Relaxed structures from a DFT study of Ti on W's site at the 1/2⟨111⟩ screw dislocation in W (Im-3m)

They can include metastable forms and reference structures, such as a clean host or a free molecule. Learned potentials proposed many of the starting structures, and made any amorphous part.

The defect in the dipole's cell (TiW692), relaxed in PBEsol with the first 510 atoms held:
693
Lattice="27.0911 -24.573 1.3645 27.0911 24.573 -1.3645 0 0 8.1959" pbc="T T T"
W 27.739 21.22 -1.048
W 14.846 12.286 -0.56
W 38.057 12.286 -0.622
W 18.725 10.058 -0.394
W 34.188 10.056 -0.444
W 18.725 14.513 -0.394
W 34.188 14.516 -0.444
W 18.73 5.598 -0.292
W 22.596 7.825 -0.271
W 30.321 7.82 -0.297
W 26.46 10.053 -0.285
W 22.595 12.285 -0.315
W 30.324 12.285 -0.341
W 26.46 14.517 -0.285
W 22.596 16.746 -0.27
W 30.321 16.75 -0.297
W 30.312 3.35 -0.165
W 26.457 5.587 -0.202
W 26.457 18.983 -0.201
W 30.312 21.222 -0.164
W 18.73 1.13 -0.056
W 9.648 3.382 -0.082
W 22.593 3.359 -0.137
W 44.512 5.593 -0.102
W 26.447 1.117 -0.048
W 26.448 23.455 -0.047
W 40.648 3.377 0.072
W 9.663 7.834 0.073
W 18.719 -3.354 0.215
W 34.16 -3.37 0.227
W 14.889 -1.138 0.218
W 38.027 -1.144 0.23
W 40.638 7.83 0.151
W 47.11 -3.366 0.29
W 13.558 5.616 0.33
W 13.552 10.061 0.293
W 4.501 -1.111 0.377
W 43.255 -1.134 0.372
W 50.966 -1.122 0.412
W 36.764 5.599 0.416
W 36.767 10.057 0.356
W 36.767 14.515 0.355
W 14.84 -5.6 0.491
W 8.349 1.134 0.536
W 47.103 1.11 0.531
W 17.436 7.83 0.506
W 32.897 7.823 0.546
W 17.432 12.285 0.46
W 32.9 12.285 0.502
W 32.897 16.749 0.546
W 38.052 -10.062 0.614
W 38.046 -5.617 0.577
W 21.306 10.056 0.584
W 29.036 10.053 0.603
W 25.172 12.285 0.616
W 21.306 14.514 0.584
W 29.035 14.518 0.603
W 13.577 1.143 0.677
W 36.715 1.137 0.689
W 17.444 3.369 0.681
W 32.885 3.353 0.693
W 21.307 5.595 0.679
W 29.031 5.586 0.688
W 25.172 7.822 0.658
W 25.172 16.748 0.659
W 21.307 18.976 0.68
W 29.031 18.985 0.689
W 10.966 -7.831 0.756
W 41.941 -7.835 0.835
W 10.956 -3.378 0.835
W 25.167 3.355 0.781
W 43.236 3.365 0.773
W 25.166 21.217 0.783
W 21.302 1.125 0.865
W 29.02 1.113 0.852
W 8.365 5.604 0.854
W 43.219 7.826 0.924
W 7.092 -5.594 1.009
W 41.956 -3.383 0.989
W 17.446 -1.116 1.026
W 25.157 -1.118 0.955
W 32.874 -1.131 0.963
W 45.821 -5.601 1.074
W 39.346 1.143 1.141
W 12.257 3.415 1.137
W 39.347 5.603 1.138
W 12.257 7.837 1.137
W 39.348 10.059 1.138
W 49.684 -3.36 1.23
W 7.067 -1.116 1.246
W 17.422 -5.593 1.263
W 36.739 -3.383 1.285
W 45.821 -1.131 1.311
W 16.141 10.059 1.327
W 35.477 12.286 1.317
W 16.141 14.512 1.328
W 36.754 -7.834 1.438
W 13.556 -3.378 1.437
W 3.211 1.126 1.408
W 49.675 1.114 1.422
W 16.149 5.603 1.419
W 35.477 7.826 1.351
W 35.476 16.746 1.351
W 13.547 -12.287 1.528
W 13.547 -7.831 1.515
W 35.459 3.365 1.501
W 20.017 7.828 1.501
W 23.884 10.054 1.53
W 31.611 10.053 1.461
W 20.015 12.285 1.454
W 27.748 12.285 1.518
W 23.884 14.516 1.531
W 31.611 14.518 1.461
W 20.017 16.743 1.502
W 10.935 1.141 1.594
W 41.98 1.137 1.584
W 7.069 3.37 1.591
W 45.81 3.354 1.582
W 23.882 5.591 1.617
W 31.605 5.588 1.551
W 27.747 7.82 1.56
W 27.747 16.75 1.561
W 23.882 18.98 1.618
W 31.605 18.983 1.552
W 40.643 -10.062 1.658
W 40.648 -5.617 1.696
W 16.163 1.133 1.737
W 31.592 1.111 1.744
W 20.019 3.365 1.655
W 27.739 3.351 1.683
W 27.739 21.22 1.684
W 9.673 -5.6 1.781
W 23.876 1.121 1.778
W 27.728 -23.452 1.859
W 44.527 -7.831 1.871
W 20.012 -1.111 1.896
W 27.729 -1.121 1.861
W 35.441 -1.134 1.903
W 10.956 5.617 1.943
W 41.931 5.599 1.859
W 41.928 10.058 1.919
W 44.535 -3.37 2.048
W 40.669 -1.142 2.046
W 5.793 -3.355 2.058
W 16.145 -3.365 2.138
W 9.624 -1.138 2.056
W 38.057 7.83 2.124
W 38.057 12.286 2.11
W 35.455 -5.603 2.22
W 1.929 -1.114 2.218
W 48.393 -1.127 2.232
W 38.048 3.378 2.202
W 14.85 7.834 2.201
W 14.846 12.286 2.172
W 16.128 -7.826 2.288
W 5.783 1.13 2.329
W 52.247 1.117 2.321
W 18.725 10.058 2.338
W 34.188 10.056 2.288
W 18.725 14.513 2.338
W 34.188 14.516 2.288
W 44.537 1.116 2.394
W 14.865 3.382 2.354
W 18.73 5.598 2.44
W 34.182 5.592 2.377
W 30.321 7.82 2.435
W 26.46 10.053 2.447
W 22.595 12.285 2.417
W 30.324 12.285 2.391
W 26.46 14.517 2.447
W 30.321 16.75 2.435
W 39.348 -12.287 2.501
W 12.256 -10.059 2.502
W 39.347 -7.838 2.502
W 12.257 -5.603 2.502
W 39.347 -3.416 2.502
W 12.258 -1.144 2.499
W 26.457 5.587 2.53
W 22.596 7.825 2.461
W 22.596 16.746 2.462
W 26.457 18.983 2.531
W 34.158 1.115 2.613
W 9.648 3.382 2.65
W 22.593 3.359 2.595
W 30.312 3.35 2.567
W 44.512 5.593 2.63
W 30.312 21.222 2.568
W 18.73 1.13 2.676
W 26.447 1.117 2.684
W 26.448 23.455 2.685
W 43.239 -5.604 2.786
W 22.584 -1.114 2.787
W 30.302 -1.126 2.774
W 40.648 3.377 2.804
W 9.663 7.834 2.805
W 8.368 -3.366 2.867
W 18.719 -3.354 2.947
W 40.638 7.83 2.883
W 34.16 -3.37 2.959
W 47.11 -3.366 3.022
W 14.889 -1.138 2.95
W 38.027 -1.144 2.962
W 13.552 10.061 3.025
W 4.501 -1.111 3.109
W 43.255 -1.134 3.104
W 50.966 -1.122 3.144
W 13.558 5.616 3.062
W 36.764 5.599 3.148
W 36.767 10.057 3.088
W 36.767 14.515 3.087
W 14.84 -5.6 3.223
W 17.436 7.83 3.238
W 17.432 12.285 3.192
W 32.9 12.285 3.234
W 38.052 -14.512 3.345
W 14.837 -10.058 3.283
W 38.052 -10.062 3.346
W 38.046 -5.617 3.309
W 8.349 1.134 3.268
W 47.103 1.11 3.263
W 32.897 7.823 3.278
W 21.306 10.056 3.316
W 29.036 10.053 3.335
W 25.172 12.285 3.348
W 21.306 14.514 3.316
W 29.035 14.518 3.335
W 32.897 16.749 3.278
W 13.577 1.143 3.409
W 36.715 1.138 3.421
W 17.444 3.369 3.413
W 32.885 3.353 3.425
W 21.307 5.595 3.411
W 29.031 5.586 3.42
W 25.172 7.822 3.39
W 25.172 16.748 3.391
W 21.307 18.976 3.412
W 29.031 18.985 3.421
W 10.966 -7.831 3.488
W 25.167 3.355 3.513
W 43.236 3.365 3.505
W 25.166 21.217 3.515
W 41.941 -7.835 3.567
W 10.956 -3.378 3.567
W 21.302 1.125 3.597
W 29.02 1.113 3.584
W 8.365 5.604 3.586
W 7.092 -5.594 3.741
W 41.956 -3.383 3.721
W 25.157 -1.118 3.687
W 32.874 -1.131 3.695
W 43.219 7.826 3.656
W 45.821 -5.601 3.806
W 17.446 -1.116 3.758
W 39.346 1.143 3.873
W 12.257 3.415 3.869
W 39.347 5.603 3.87
W 12.257 7.837 3.869
W 39.348 10.059 3.87
W 17.422 -5.593 3.995
W 36.739 -3.383 4.017
W 49.684 -3.36 3.962
W 7.067 -1.116 3.978
W 45.821 -1.131 4.042
W 35.477 12.286 4.049
W 3.211 1.126 4.14
W 35.477 7.826 4.083
W 16.141 10.059 4.059
W 16.141 14.512 4.06
W 35.476 16.746 4.083
W 13.547 -7.831 4.247
W 36.754 -7.834 4.17
W 13.556 -3.378 4.169
W 49.675 1.114 4.154
W 35.459 3.365 4.233
W 16.149 5.603 4.151
W 20.017 7.828 4.233
W 31.611 10.053 4.193
W 20.015 12.285 4.186
W 31.611 14.518 4.193
W 20.017 16.743 4.234
W 13.547 -12.287 4.26
W 10.935 1.141 4.326
W 41.98 1.137 4.316
W 7.069 3.37 4.323
W 45.811 3.354 4.314
W 23.882 5.591 4.349
W 31.605 5.588 4.283
W 27.747 7.82 4.292
W 23.884 10.054 4.262
W 27.748 12.285 4.25
W 23.884 14.516 4.263
W 27.747 16.75 4.293
W 31.605 18.983 4.283
W 40.643 -10.062 4.39
W 40.648 -5.617 4.428
W 20.019 3.365 4.387
W 27.739 3.351 4.415
W 23.882 18.98 4.35
W 27.739 21.22 4.416
W 9.673 -5.6 4.513
W 16.163 1.133 4.469
W 23.876 1.121 4.51
W 31.592 1.111 4.475
W 27.728 -23.452 4.591
W 44.527 -7.831 4.603
W 20.012 -1.111 4.628
W 27.729 -1.121 4.593
W 35.441 -1.134 4.635
W 41.931 5.599 4.591
W 10.956 5.617 4.675
W 41.928 10.058 4.651
W 5.793 -3.355 4.79
W 44.535 -3.37 4.78
W 9.624 -1.138 4.788
W 40.669 -1.142 4.778
W 38.057 12.286 4.842
W 16.145 -3.365 4.87
W 38.048 3.378 4.934
W 14.85 7.834 4.933
W 38.057 7.83 4.856
W 14.846 12.286 4.904
W 16.128 -7.827 5.02
W 35.455 -5.603 4.952
W 1.929 -1.114 4.95
W 48.393 -1.127 4.964
W 34.188 10.056 5.02
W 34.188 14.516 5.02
W 5.783 1.13 5.061
W 44.537 1.116 5.126
W 52.247 1.117 5.053
W 14.865 3.382 5.086
W 34.182 5.592 5.109
W 18.725 10.058 5.07
W 22.595 12.285 5.149
W 30.324 12.285 5.123
W 18.725 14.513 5.07
W 39.348 -12.287 5.233
W 12.256 -10.059 5.234
W 39.347 -7.838 5.234
W 12.257 -5.603 5.234
W 39.347 -3.416 5.234
W 12.258 -1.144 5.231
W 18.73 5.598 5.172
W 22.596 7.825 5.193
W 30.321 7.82 5.167
W 26.46 10.053 5.179
W 26.46 14.517 5.179
W 22.596 16.746 5.194
W 30.321 16.75 5.167
W 34.158 1.115 5.345
W 22.593 3.359 5.327
W 30.312 3.35 5.299
W 26.457 5.587 5.262
W 26.457 18.983 5.263
W 30.312 21.222 5.3
W 18.73 1.13 5.408
W 26.447 1.117 5.416
W 9.648 3.382 5.382
W 44.512 5.593 5.362
W 26.448 23.455 5.417
W 43.239 -5.604 5.518
W 22.584 -1.114 5.519
W 30.302 -1.126 5.506
W 40.648 3.377 5.536
W 9.663 7.834 5.537
W 8.368 -3.366 5.599
W 40.638 7.83 5.615
W 18.719 -3.354 5.679
W 34.16 -3.37 5.691
W 14.889 -1.138 5.682
W 38.027 -1.144 5.694
W 47.11 -3.366 5.754
W 4.501 -1.111 5.841
W 43.255 -1.134 5.836
W 13.558 5.616 5.794
W 13.552 10.061 5.757
W 36.767 10.057 5.819
W 36.767 14.515 5.819
W 50.966 -1.122 5.876
W 36.764 5.599 5.88
W 17.432 12.285 5.924
W 14.837 -10.058 6.015
W 14.84 -5.6 5.955
W 38.046 -5.617 6.041
W 8.349 1.134 6
W 47.103 1.11 5.995
W 17.436 7.83 5.97
W 32.897 7.823 6.01
W 21.306 10.056 6.048
W 32.9 12.285 5.966
W 21.306 14.514 6.048
W 32.897 16.749 6.01
W 38.052 -14.512 6.077
W 38.052 -10.062 6.078
W 13.577 1.143 6.141
W 17.444 3.369 6.145
W 21.307 5.595 6.143
W 25.172 7.822 6.122
W 29.036 10.053 6.067
W 25.172 12.285 6.08
W 29.035 14.518 6.067
W 25.172 16.748 6.123
W 21.307 18.976 6.144
W 10.966 -7.831 6.22
W 36.715 1.138 6.153
W 25.167 3.355 6.245
W 32.885 3.353 6.157
W 43.236 3.365 6.237
W 29.031 5.586 6.152
W 29.031 18.985 6.153
W 25.166 21.217 6.247
W 41.941 -7.835 6.299
W 10.956 -3.378 6.299
W 21.302 1.125 6.329
W 29.02 1.113 6.316
W 8.365 5.604 6.318
W 25.157 -1.118 6.419
W 32.874 -1.131 6.427
W 43.219 7.826 6.388
W 7.092 -5.594 6.473
W 45.821 -5.601 6.538
W 41.956 -3.383 6.453
W 17.446 -1.116 6.49
W 39.346 1.143 6.604
W 12.257 3.415 6.601
W 39.347 5.603 6.602
W 12.257 7.837 6.601
W 39.348 10.059 6.602
W 17.422 -5.593 6.727
W 36.739 -3.383 6.749
W 49.684 -3.36 6.693
W 7.067 -1.116 6.71
W 45.821 -1.131 6.774
W 35.477 7.826 6.815
W 16.141 10.059 6.791
W 35.477 12.286 6.781
W 16.141 14.512 6.792
W 35.476 16.746 6.815
W 36.754 -7.834 6.902
W 13.556 -3.378 6.901
W 3.211 1.126 6.872
W 49.675 1.114 6.886
W 16.149 5.603 6.883
W 31.611 10.053 6.925
W 20.015 12.285 6.918
W 31.611 14.518 6.926
W 13.547 -12.287 6.992
W 13.547 -7.831 6.979
W 41.98 1.137 7.048
W 35.459 3.365 6.965
W 45.81 3.354 7.046
W 31.605 5.588 7.015
W 20.017 7.828 6.965
W 27.747 7.82 7.024
W 23.884 10.054 6.994
W 27.748 12.285 6.982
W 23.884 14.516 6.995
W 20.017 16.743 6.966
W 27.747 16.75 7.025
W 31.605 18.983 7.016
W 40.643 -10.062 7.122
W 10.935 1.141 7.058
W 7.069 3.37 7.055
W 20.019 3.365 7.119
W 27.739 3.351 7.147
W 23.882 5.591 7.081
W 23.882 18.98 7.082
W 9.673 -5.6 7.245
W 40.648 -5.617 7.16
W 16.163 1.133 7.201
W 23.876 1.121 7.242
W 31.592 1.111 7.208
W 27.728 -23.452 7.323
W 44.527 -7.831 7.335
W 27.729 -1.121 7.325
W 41.931 5.599 7.323
W 20.012 -1.111 7.36
W 35.441 -1.134 7.367
W 10.956 5.617 7.407
W 41.928 10.058 7.383
W 5.793 -3.355 7.522
W 44.535 -3.37 7.512
W 9.624 -1.138 7.52
W 40.669 -1.142 7.51
W 16.145 -3.365 7.602
W 38.057 7.83 7.588
W 35.455 -5.603 7.684
W 1.929 -1.114 7.682
W 48.393 -1.127 7.696
W 38.048 3.378 7.666
W 14.85 7.834 7.665
W 16.128 -7.827 7.752
W 5.783 1.13 7.793
W 52.247 1.117 7.785
W 14.865 3.382 7.819
W 34.182 5.592 7.841
W 44.537 1.116 7.858
W 39.348 -12.287 7.966
W 12.256 -10.059 7.966
W 39.347 -7.838 7.966
W 12.257 -5.603 7.966
W 39.347 -3.416 7.966
W 12.258 -1.144 7.963
W 34.158 1.115 8.077
W 43.239 -5.604 8.25
W 30.302 -1.126 8.238
W 8.368 -3.366 8.331
W 22.584 -1.114 8.251
W 14.837 -10.058 8.748
W 38.052 -14.512 8.809
W 4.494 3.365 0.618
W 47.09 5.589 0.723
W 29.011 -3.36 1.045
W 25.147 -18.984 1.107
W 25.147 -5.588 1.108
W 21.292 -3.351 1.072
W 32.874 -18.973 1.199
W 21.283 -16.751 1.203
W 29.005 -16.741 1.181
W 25.147 -14.511 1.194
W 29.001 -12.286 1.225
W 25.147 -10.06 1.194
W 21.283 -7.821 1.204
W 29.005 -7.831 1.182
W 32.874 -5.599 1.2
W 32.879 -14.513 1.3
W 21.286 -12.286 1.251
W 32.879 -10.059 1.3
W 17.416 -14.516 1.351
W 17.417 -10.056 1.351
W 36.758 -12.287 1.467
W 23.865 -21.22 1.955
W 27.721 -18.979 2.022
W 27.722 -5.593 2.023
W 23.865 -3.352 1.956
W 31.585 -3.365 1.984
W 23.858 -16.751 2.075
W 31.585 -16.743 2.138
W 27.72 -14.518 2.106
W 23.853 -12.286 2.119
W 27.72 -10.053 2.106
W 23.858 -7.821 2.076
W 31.585 -7.83 2.139
W 19.999 -5.589 2.088
W 19.995 -14.518 2.178
W 31.59 -12.286 2.182
W 19.995 -10.055 2.178
W 35.463 -14.513 2.311
W 16.126 -12.286 2.322
W 35.464 -10.06 2.312
W 48.383 3.35 2.438
W 26.438 -21.217 2.856
W 26.438 -3.356 2.858
W 22.574 -18.984 2.95
W 30.295 -18.975 2.96
W 26.432 -16.748 2.98
W 22.569 -14.518 3.036
Ti 26.431 -12.286 3.023
W 22.569 -10.054 3.036
W 26.433 -7.824 2.981
W 22.574 -5.588 2.951
W 30.296 -5.598 2.96
W 18.708 -16.749 3.093
W 34.168 -16.742 3.133
W 30.297 -14.514 3.055
W 18.706 -12.286 3.137
W 30.297 -10.057 3.055
W 18.708 -7.824 3.093
W 34.168 -7.831 3.134
W 34.17 -12.286 3.178
W 4.494 3.366 3.35
W 47.09 5.589 3.455
W 29.011 -21.213 3.775
W 25.148 -18.982 3.839
W 25.147 -5.59 3.84
W 21.292 -3.351 3.803
W 29.011 -3.36 3.776
W 32.874 -18.973 3.93
W 21.285 -16.75 3.935
W 29.009 -16.746 3.912
W 25.142 -14.519 3.925
W 25.142 -10.053 3.926
W 21.285 -7.822 3.936
W 29.009 -7.826 3.913
W 32.873 -5.599 3.931
W 32.877 -14.513 4.032
W 21.28 -12.286 3.983
W 29.011 -12.286 3.957
W 32.877 -10.059 4.032
W 17.416 -14.516 4.083
W 17.417 -10.057 4.082
W 36.759 -12.287 4.199
W 23.865 -21.22 4.687
W 23.865 -3.352 4.687
W 31.585 -3.366 4.716
W 27.722 -18.98 4.754
W 23.86 -16.746 4.807
W 27.716 -14.51 4.838
W 23.863 -12.286 4.85
W 27.716 -10.061 4.838
W 23.861 -7.827 4.808
W 19.999 -5.589 4.82
W 27.722 -5.592 4.755
W 31.586 -16.744 4.87
W 19.993 -14.518 4.91
W 31.583 -12.286 4.913
W 19.993 -10.054 4.91
W 31.587 -7.829 4.871
W 35.463 -14.513 5.043
W 35.464 -10.06 5.043
W 16.127 -12.286 5.054
W 48.383 3.351 5.17
W 26.437 -21.217 5.588
W 26.438 -3.356 5.59
W 22.573 -18.986 5.681
W 30.297 -18.977 5.692
W 26.434 -16.749 5.713
W 26.434 -7.822 5.714
W 22.573 -5.587 5.682
W 30.297 -5.596 5.693
W 18.708 -16.749 5.825
W 22.567 -14.517 5.769
W 30.298 -14.517 5.788
W 26.431 -12.286 5.765
W 22.567 -10.055 5.769
W 30.298 -10.055 5.788
W 18.708 -7.824 5.825
W 34.168 -16.742 5.865
W 18.704 -12.286 5.87
W 34.172 -12.286 5.91
W 34.168 -7.831 5.866
W 4.494 3.365 6.082
W 47.09 5.589 6.187
W 29.011 -21.214 6.507
W 21.292 -3.351 6.535
W 29.011 -3.359 6.508
W 25.147 -18.983 6.57
W 29.008 -16.746 6.644
W 29.009 -7.826 6.645
W 25.147 -5.589 6.571
W 32.874 -18.973 6.662
W 21.284 -16.751 6.666
W 25.142 -14.519 6.656
W 21.28 -12.286 6.715
W 29.011 -12.286 6.686
W 25.142 -10.052 6.655
W 21.284 -7.821 6.667
W 32.874 -5.599 6.663
W 17.415 -14.517 6.815
W 32.878 -14.513 6.763
W 17.416 -10.056 6.814
W 32.878 -10.06 6.763
W 36.759 -12.287 6.931
W 23.865 -21.221 7.419
W 23.865 -3.351 7.42
W 31.585 -3.366 7.448
W 27.722 -18.979 7.487
W 23.857 -16.751 7.54
W 23.857 -7.821 7.54
W 27.722 -5.593 7.488
W 31.585 -16.743 7.603
W 19.994 -14.518 7.643
W 27.721 -14.518 7.572
W 23.852 -12.286 7.585
W 31.589 -12.286 7.647
W 19.994 -10.055 7.644
W 27.721 -10.053 7.573
W 31.586 -7.829 7.604
W 19.998 -5.588 7.552
W 35.464 -14.513 7.775
W 16.127 -12.286 7.786
W 35.464 -10.06 7.776
W 48.383 3.351 7.903
W 26.438 -21.217 8.32
W 26.438 -3.356 8.322
W 22.573 -18.986 8.413
W 30.297 -18.977 8.424
W 26.43 -16.749 8.443
W 26.431 -7.822 8.443
W 22.573 -5.587 8.414
W 30.297 -5.596 8.425
W 22.569 -14.52 8.498
W 30.299 -14.513 8.517
W 26.431 -12.286 8.477
W 22.569 -10.051 8.499
W 30.299 -10.058 8.518
W 18.707 -16.749 8.557
W 34.168 -16.742 8.597
W 18.704 -12.286 8.602
W 34.172 -12.286 8.642
W 18.707 -7.824 8.557
W 34.168 -7.831 8.597
W 29.011 -21.213 9.239

The defect in the perfect supercell (TiW215), relaxed in PBEsol with the first 36 atoms held:
216
Lattice="20.6059 0 -0.9107 11.5908 20.0759 0 0 0 8.1959" pbc="T T T"
W 7.727 8.923 0
W 11.591 11.153 0
W 23.182 13.384 0
W 19.318 15.615 0
W 10.303 8.923 0.911
W 6.439 11.153 0.911
W 18.03 13.384 0.911
W 21.894 15.615 0.911
W 9.015 6.692 1.821
W 9.015 11.153 1.821
W 20.606 13.384 1.821
W 20.606 17.845 1.821
W 7.727 8.923 2.732
W 11.591 11.153 2.732
W 23.182 13.384 2.732
W 19.318 15.615 2.732
W 10.303 8.923 3.643
W 6.439 11.153 3.643
W 18.03 13.384 3.643
W 21.894 15.615 3.643
W 9.015 6.692 4.553
W 9.015 11.153 4.553
W 20.606 13.384 4.553
W 20.606 17.845 4.553
W 7.727 8.923 5.464
W 11.591 11.153 5.464
W 23.182 13.384 5.464
W 19.318 15.615 5.464
W 10.303 8.923 6.375
W 6.439 11.153 6.375
W 18.03 13.384 6.375
W 21.894 15.615 6.375
W 9.015 6.692 7.285
W 9.015 11.153 7.285
W 20.606 13.384 7.285
W 20.606 17.845 7.285
W 7.727 0 0
W 15.455 0.001 0
W 3.864 2.231 -0.003
W 11.593 2.231 0
Ti 19.318 2.23 0
W 7.727 4.461 0
W 15.455 4.461 0
W 3.862 6.691 0
W 11.591 6.692 0
W 19.318 6.69 0
W 15.455 8.921 0
W 23.181 8.921 0
W 19.318 11.152 0
W 7.727 13.384 0
W 15.455 13.383 0
W 11.59 15.616 0.001
W 27.046 15.616 0
W 15.453 17.846 0.001
W 23.182 17.846 0
W 2.575 0 0.911
W 10.303 0 0.91
W 18.028 -0.002 0.914
W 6.437 2.231 0.911
W 14.166 2.231 0.914
W 2.575 4.46 0.91
W 10.303 4.461 0.91
W 18.029 4.463 0.913
W 6.439 6.691 0.911
W 14.168 6.691 0.91
W 21.894 6.692 0.913
W 18.031 8.921 0.91
W 14.166 11.154 0.911
W 21.894 11.153 0.911
W 10.303 13.385 0.911
W 25.757 13.384 0.911
W 14.166 15.616 0.911
W 10.303 17.847 0.911
W 18.03 17.846 0.911
W 25.759 17.846 0.91
W 5.15 0.001 1.821
W 12.879 0 1.822
W 20.602 0.006 1.819
W 1.29 2.231 1.823
W 9.016 2.231 1.821
W 16.75 2.231 1.819
W 5.15 4.461 1.821
W 12.878 4.461 1.822
W 20.602 4.454 1.819
W 16.745 6.686 1.818
W 5.151 8.922 1.821
W 12.879 8.923 1.821
W 20.606 8.922 1.822
W 16.742 11.153 1.821
W 24.469 11.153 1.821
W 12.879 13.384 1.821
W 9.015 15.617 1.821
W 16.742 15.615 1.821
W 24.47 15.615 1.821
W 12.879 17.845 1.824
W 28.336 17.851 1.819
W 7.727 0 2.732
W 15.453 0.001 2.734
W 3.857 2.23 2.729
W 11.59 2.231 2.733
W 19.317 2.23 2.743
W 7.727 4.461 2.732
W 15.453 4.46 2.734
W 3.863 6.692 2.732
W 11.591 6.692 2.732
W 19.32 6.693 2.733
W 15.454 8.922 2.731
W 23.182 8.922 2.733
W 19.318 11.152 2.732
W 7.727 13.384 2.732
W 15.454 13.384 2.732
W 11.591 15.616 2.733
W 27.045 15.614 2.732
W 15.454 17.845 2.733
W 23.182 17.846 2.732
W 2.575 -0.002 3.644
W 10.303 0 3.642
W 18.029 -0.002 3.643
W 6.44 2.231 3.642
W 14.167 2.231 3.645
W 2.575 4.463 3.644
W 10.302 4.462 3.642
W 18.029 4.463 3.642
W 6.439 6.691 3.643
W 14.168 6.691 3.641
W 21.894 6.691 3.645
W 18.03 8.921 3.641
W 14.167 11.154 3.643
W 21.894 11.154 3.642
W 10.303 13.384 3.643
W 25.758 13.384 3.643
W 14.167 15.614 3.643
W 10.304 17.845 3.644
W 18.03 17.846 3.643
W 25.758 17.846 3.641
W 5.151 0.001 4.552
W 12.879 0.001 4.555
W 1.29 2.23 4.553
W 9.015 2.231 4.553
W 16.739 2.231 4.554
W 5.151 4.46 4.552
W 12.879 4.46 4.555
W 20.608 4.463 4.553
W 16.742 6.691 4.551
W 5.152 8.923 4.553
W 12.878 8.923 4.554
W 20.607 8.921 4.555
W 16.742 11.154 4.553
W 24.469 11.153 4.554
W 12.879 13.383 4.553
W 9.014 15.616 4.552
W 16.743 15.614 4.553
W 24.469 15.614 4.554
W 12.879 17.846 4.556
W 28.333 17.846 4.552
W 0.001 -0.002 5.465
W 7.728 0 5.464
W 15.455 -0.002 5.463
W 3.864 2.231 5.461
W 11.59 2.231 5.465
W 19.319 2.231 5.454
W 7.728 4.462 5.464
W 15.455 4.463 5.463
W 3.863 6.691 5.465
W 11.591 6.692 5.464
W 19.317 6.692 5.462
W 15.454 8.923 5.463
W 23.182 8.923 5.465
W 19.318 11.153 5.464
W 7.727 13.383 5.464
W 15.454 13.384 5.464
W 11.591 15.616 5.466
W 27.045 15.615 5.463
W 15.453 17.846 5.466
W 23.182 17.846 5.464
W 2.578 0.001 6.373
W 10.303 0 6.375
W 18.034 0.007 6.377
W 6.44 2.231 6.374
W 14.173 2.231 6.378
W 21.887 2.23 6.377
W 2.578 4.46 6.373
W 10.303 4.461 6.375
W 18.034 4.455 6.377
W 6.439 6.692 6.374
W 14.166 6.692 6.374
W 21.891 6.686 6.378
W 18.03 8.921 6.374
W 14.167 11.152 6.375
W 21.894 11.153 6.375
W 10.303 13.384 6.375
W 25.757 13.384 6.375
W 14.167 15.614 6.376
W 10.301 17.845 6.374
W 18.03 17.846 6.374
W 25.758 17.846 6.374
W 5.152 0 7.285
W 12.88 0.001 7.286
W 9.014 2.231 7.286
W 16.741 2.23 7.284
W 5.151 4.461 7.285
W 12.88 4.46 7.286
W 20.608 4.463 7.283
W 16.742 6.692 7.282
W 5.151 8.922 7.286
W 12.879 8.923 7.285
W 20.606 8.921 7.286
W 16.742 11.153 7.285
W 24.47 11.153 7.286
W 12.879 13.384 7.285
W 9.015 15.615 7.285
W 16.742 15.614 7.286
W 24.47 15.615 7.285
W 28.333 17.845 7.283
W 12.876 17.851 7.288
W 11.592 20.074 8.194
